Relaxed structures: NiCo2Ge2

In NiCo2Ge2, one Ge atom in 12 (9-fold site) was replaced by As or In. All runs used one cell of 30 atoms, in which the atoms and the lattice relaxed.

NiCo2Ge2 (Pmma), relaxed in r2SCAN:
{"group": "Pmma", "cell": {"a": 4.916, "b": 3.777, "c": 6.588}, "sites": [["Co", "2a", 0, 0, 0], ["Co", "2e", 0.25, 0, 0.3337], ["Ge", "2e", 0.25, 0, 0.688], ["Ge", "2f", 0.25, 0.5, 0.1291], ["Ni", "2d", 0, 0.5, 0.5]]}

NiCo2Ge2 (Pmma), relaxed in r2SCAN+SOC:
{"group": "Pmma", "cell": {"a": 4.917, "b": 3.776, "c": 6.589}, "sites": [["Co", "2a", 0, 0, 0], ["Co", "2e", 0.25, 0, 0.3337], ["Ge", "2e", 0.25, 0, 0.6879], ["Ge", "2f", 0.25, 0.5, 0.1292], ["Ni", "2d", 0, 0.5, 0.5]]}

As substituting for Ge (9-fold site) in NiCo2Ge2 (Pmma), 1 in 12, relaxed in r2SCAN:
30
Lattice="-4.9188 -3.7788 0 0 0 -6.5878 4.9185 -7.5572 0" pbc="T T T"
Co 2.458 -3.776 -6.581
Co 0.001 -0.002 -6.581
Ge -1.232 -5.671 -5.729
Ge 3.689 -5.668 -5.733
Ge -1.227 -1.886 -5.729
Ge 1.229 -7.557 -4.533
Ge -3.693 -3.779 -4.537
Ge 1.234 -3.778 -4.537
Co -1.22 -7.558 -4.385
Co 3.679 -7.557 -4.385
Co -1.23 -3.779 -4.399
Ni 0.001 -9.453 -3.291
Ni -2.461 -5.667 -3.29
Ni -0.001 -5.659 -3.28
Ni 2.458 -5.661 -3.291
Ni -2.459 -1.898 -3.28
Ni 0.001 -1.89 -3.29
Co 1.229 -7.557 -2.203
Co -3.693 -3.785 -2.196
Co 1.234 -3.773 -2.196
Ge -1.228 -7.564 -2.055
Ge 3.687 -7.551 -2.055
As -1.23 -3.779 -2.093
Ge 1.205 -9.441 -0.848
Ge 1.254 -5.674 -0.848
Ge 1.23 -1.889 -0.83
Co 2.461 -7.567 -0.001
Co -0.002 -7.547 -0.001
Co -2.45 -3.77 -0.025
Co -0.01 -3.787 -0.025

As substituting for Ge (9-fold site) in NiCo2Ge2 (Pmma), 1 in 12, relaxed in PBEsol:
30
Lattice="-4.9077 -3.7684 0 0 0 -6.5665 4.9075 -7.5366 0" pbc="T T T"
Co 2.452 -3.767 -6.561
Co 0.002 -0.002 -6.561
Ge -1.229 -5.655 -5.711
Ge 3.681 -5.652 -5.712
Ge -1.225 -1.882 -5.711
Ge 1.227 -7.537 -4.524
Ge -3.683 -3.768 -4.529
Ge 1.23 -3.768 -4.529
Co -1.217 -7.536 -4.364
Co 3.671 -7.538 -4.364
Co -1.227 -3.768 -4.377
Ni 0.002 -9.427 -3.283
Ni -2.456 -5.651 -3.279
Ni -0.003 -5.643 -3.264
Ni 2.452 -5.646 -3.283
Ni -2.451 -1.893 -3.264
Ni 0.002 -1.886 -3.279
Co 1.227 -7.537 -2.202
Co -3.685 -3.774 -2.196
Co 1.231 -3.762 -2.196
As -1.227 -3.768 -2.079
Ge -1.225 -7.544 -2.042
Ge 3.679 -7.53 -2.042
Ge 1.204 -9.416 -0.846
Ge 1.249 -5.658 -0.846
Ge 1.227 -1.884 -0.83
Co -0.002 -7.528 -0.001
Co 2.456 -7.545 -0.001
Co -2.443 -3.76 -0.027
Co -0.011 -3.776 -0.027

As substituting for Ge (9-fold site) in NiCo2Ge2 (Pmma), 1 in 12, relaxed in r2SCAN+SOC:
30
Lattice="-4.9193 -3.778 0 0 0 -6.5887 4.9196 -7.5563 0" pbc="T T T"
Co 2.458 -3.776 -6.582
Co 0.001 -0.002 -6.582
Ge -1.232 -5.67 -5.73
Ge 3.69 -5.667 -5.732
Ge -1.228 -1.886 -5.73
Ge 1.23 -7.556 -4.533
Ge -3.693 -3.778 -4.537
Ge 1.234 -3.778 -4.537
Co -1.22 -7.556 -4.385
Co 3.68 -7.556 -4.385
Co -1.23 -3.778 -4.401
Ni 0.001 -9.452 -3.292
Ni -2.461 -5.665 -3.29
Ni 0 -5.658 -3.28
Ni 2.459 -5.661 -3.292
Ni -2.459 -1.898 -3.28
Ni 0.002 -1.891 -3.29
Co 1.23 -7.556 -2.203
Co -3.695 -3.784 -2.196
Co 1.235 -3.772 -2.196
Ge -1.228 -7.563 -2.055
Ge 3.688 -7.549 -2.055
As -1.23 -3.778 -2.095
Ge 1.205 -9.44 -0.848
Ge 1.255 -5.673 -0.848
Ge 1.23 -1.889 -0.831
Co 2.462 -7.566 -0.001
Co -0.002 -7.546 -0.001
Co -2.45 -3.77 -0.026
Co -0.01 -3.786 -0.026

In substituting for Ge (9-fold site) in NiCo2Ge2 (Pmma), 1 in 12, relaxed in r2SCAN:
30
Lattice="-4.9594 -3.7616 0 0 0 -6.6729 4.9581 -7.5215 0" pbc="T T T"
Co -2.449 -7.523 -6.663
Co 4.927 -7.521 -6.663
Co -2.55 -3.758 -6.562
Co 0.07 -3.765 -6.562
Ge -1.239 -5.644 -5.829
Ge 3.719 -5.641 -5.822
Ge -1.242 -1.879 -5.829
Ge 1.239 -7.522 -4.599
Ge -3.739 -3.751 -4.552
Ge 1.259 -3.771 -4.552
Co -1.232 -7.53 -4.453
Co 3.71 -7.514 -4.453
Co -1.24 -3.761 -4.49
Ni 2.443 -9.385 -3.407
Ni 0.035 -5.659 -3.407
Ni -2.487 -5.646 -3.417
Ni 0.007 -1.877 -3.417
Ni -0.017 -9.388 -3.338
Ni 2.494 -5.656 -3.338
Co 1.239 -7.522 -2.223
Co -3.817 -3.773 -2.21
Co 1.337 -3.75 -2.21
Ge -1.219 -7.507 -2.085
Ge 3.697 -7.537 -2.085
In -1.24 -3.761 -2.013
Ge 1.239 -9.416 -0.866
Ge 1.239 -5.628 -0.866
Ge 1.24 -1.88 -0.849
Co 0.008 -7.52 -0.004
Co 2.47 -7.524 -0.004

In substituting for Ge (9-fold site) in NiCo2Ge2 (Pmma), 1 in 12, relaxed in PBEsol:
30
Lattice="-4.9472 -3.7515 0 0 0 -6.652 4.946 -7.5014 0" pbc="T T T"
Co -2.445 -7.503 -6.642
Co 4.917 -7.501 -6.642
Co 0.07 -3.755 -6.544
Co -2.544 -3.747 -6.544
Ge -1.236 -5.629 -5.81
Ge 3.71 -5.626 -5.802
Ge -1.239 -1.873 -5.81
Ge 1.236 -7.502 -4.589
Co -1.237 -3.751 -4.473
Ge 1.258 -3.76 -4.543
Ge -3.732 -3.742 -4.543
Co -1.229 -7.51 -4.432
Co 3.701 -7.494 -4.432
Ni 2.438 -9.363 -3.396
Ni -2.481 -5.628 -3.406
Ni 0.034 -5.64 -3.396
Ni 0.007 -1.875 -3.406
Ni -0.016 -9.364 -3.326
Ni 2.488 -5.64 -3.326
Co 1.236 -7.502 -2.222
Co -3.805 -3.763 -2.209
Co 1.331 -3.739 -2.209
Ge -1.216 -7.485 -2.072
Ge 3.688 -7.519 -2.072
In -1.237 -3.751 -2.005
Ge 1.234 -9.389 -0.865
Ge 1.238 -5.615 -0.865
Ge 1.237 -1.875 -0.846
Co 0.008 -7.499 -0.004
Co 2.464 -7.504 -0.004

In substituting for Ge (9-fold site) in NiCo2Ge2 (Pmma), 1 in 12, relaxed in r2SCAN+SOC:
30
Lattice="-4.9593 -3.7613 0 0 0 -6.673 4.9579 -7.5209 0" pbc="T T T"
Co -2.449 -7.523 -6.663
Co 4.927 -7.52 -6.663
Co -2.55 -3.758 -6.563
Co 0.07 -3.764 -6.563
Ge -1.238 -5.643 -5.828
Ge 3.718 -5.641 -5.82
Ge -1.242 -1.879 -5.828
Ge 1.239 -7.521 -4.598
Ge -3.739 -3.751 -4.552
Ge 1.258 -3.77 -4.552
Co -1.233 -7.529 -4.453
Co 3.711 -7.514 -4.453
Co -1.24 -3.761 -4.49
Ni 2.443 -9.384 -3.406
Ni 0.035 -5.659 -3.406
Ni -2.487 -5.645 -3.416
Ni 0.007 -1.877 -3.416
Ni -0.016 -9.387 -3.339
Ni 2.494 -5.656 -3.339
Co 1.239 -7.521 -2.221
Co -3.817 -3.771 -2.21
Co 1.337 -3.75 -2.21
Ge -1.219 -7.507 -2.085
Ge 3.697 -7.536 -2.085
In -1.24 -3.761 -2.014
Ge 1.239 -9.415 -0.866
Ge 1.239 -5.628 -0.866
Ge 1.239 -1.88 -0.851
Co 0.008 -7.519 -0.004
Co 2.47 -7.523 -0.004
